Relaxed structures: Pmmn RuB2(001) on P42/mnm SnO2(101)

2 cells of RuB2(001) on 1 of SnO2(101), with [010] along [010]; the film is strained by +2.3% and +0.2% in the plane and −0.3% along its normal. The learned potential PET-MAD placed the film on the substrate, for up to three pairs of terminations. DFT then relaxed up to 6 Å on each side of the interface, with the rest of the substrate held and the rest of the film rigid, and the same atoms of each slab alone.

The interface (24 B, 28 O, 12 Ru and 14 Sn atoms), relaxed in r2SCAN+rVV10:
78
Lattice="4.7519 0 0 0 5.7317 0 0 0 43.2" pbc="T T F"
O 0.876 0.989 6.615
O 1.494 3.851 6.614
Sn 2.195 2.227 7.488
Sn 0.182 5.092 7.488
O 3.286 0.513 8.186
O 3.84 3.379 8.188
O 1.455 2.027 9.369
O 0.92 4.892 9.37
Sn 2.407 0.357 10.095
Sn 4.72 3.222 10.095
O 3.825 1.568 10.916
O 3.3 4.433 10.914
O 1.452 0.232 11.943
O 0.923 3.098 11.943
Sn 0 1.436 12.755
Sn 2.376 4.302 12.755
O 3.3 2.64 13.567
O 3.828 5.506 13.567
O 0.923 1.306 14.6
O 1.452 4.172 14.6
Sn 2.376 2.51 15.412
Sn 0 5.376 15.412
O 3.3 0.848 16.224
O 3.828 3.714 16.224
O 1.452 2.38 17.257
O 0.923 5.246 17.257
Sn 2.376 0.718 18.069
Sn 0 3.584 18.069
O 3.828 1.922 18.881
O 3.3 4.788 18.881
O 1.458 0.589 19.918
O 0.915 3.452 19.92
Sn 4.75 1.786 20.722
Sn 2.374 4.647 20.71
O 3.839 0.109 21.5
O 3.292 2.987 21.538
O 0.916 1.634 22.596
O 1.458 4.524 22.576
Sn 4.717 5.658 23.338
Sn 2.388 2.829 23.387
O 3.34 1.175 24.101
O 3.811 4.096 24.198
Ru 2.597 1.254 26.002
Ru 2.634 4.112 25.977
B 1.102 5.547 26.713
B 1.088 2.692 26.751
B 4.093 2.673 26.754
B 4.072 5.559 26.773
B 1.633 1.261 27.894
B 3.485 1.258 27.887
B 1.638 4.108 27.87
B 3.501 4.112 27.882
Ru 0.215 5.55 28.742
Ru 0.178 2.688 28.756
Ru 2.561 4.111 29.949
Ru 2.561 1.251 29.954
B 1.119 2.676 30.79
B 4.01 2.689 30.789
B 1.119 5.541 30.79
B 4.01 5.554 30.789
B 3.497 1.24 31.903
B 1.634 1.257 31.904
B 1.634 4.123 31.904
B 3.497 4.106 31.903
Ru 0.189 2.681 32.748
Ru 0.189 5.547 32.748
Ru 2.566 1.251 33.931
Ru 2.566 4.117 33.931
B 1.147 2.683 34.803
B 3.985 2.684 34.802
B 1.147 5.549 34.803
B 3.985 5.549 34.802
B 1.703 1.248 35.96
B 3.428 1.249 35.963
B 1.703 4.114 35.96
B 3.428 4.115 35.963
Ru 0.19 2.684 36.611
Ru 0.19 5.55 36.611

The strained slab of Pmmn RuB2(001) alone (24 B and 12 Ru atoms), relaxed in r2SCAN+rVV10:
36
Lattice="4.7519 0 0 0 5.7317 0 0 0 24" pbc="T T F"
Ru 2.551 1.234 6.715
Ru 2.551 4.099 6.715
B 1.049 2.665 7.378
B 4.052 2.665 7.379
B 1.049 5.531 7.378
B 4.052 5.531 7.379
B 1.599 1.232 8.543
B 3.502 1.232 8.543
B 1.599 4.098 8.543
B 3.503 4.098 8.543
Ru 0.175 2.667 9.401
Ru 0.175 5.532 9.401
Ru 2.55 1.229 10.593
Ru 2.55 4.095 10.593
B 1.105 2.657 11.444
B 3.996 2.67 11.443
B 1.105 5.522 11.444
B 3.996 5.535 11.443
B 1.619 1.238 12.557
B 3.483 1.221 12.556
B 1.619 4.104 12.557
B 3.483 4.087 12.556
Ru 0.175 2.662 13.402
Ru 0.175 5.528 13.402
Ru 2.552 1.232 14.584
Ru 2.552 4.098 14.584
B 1.132 2.664 15.457
B 3.97 2.665 15.456
B 1.132 5.53 15.457
B 3.97 5.53 15.456
B 1.689 1.229 16.613
B 3.414 1.23 16.616
B 1.689 4.095 16.613
B 3.414 4.096 16.616
Ru 0.176 2.665 17.264
Ru 0.176 5.531 17.264
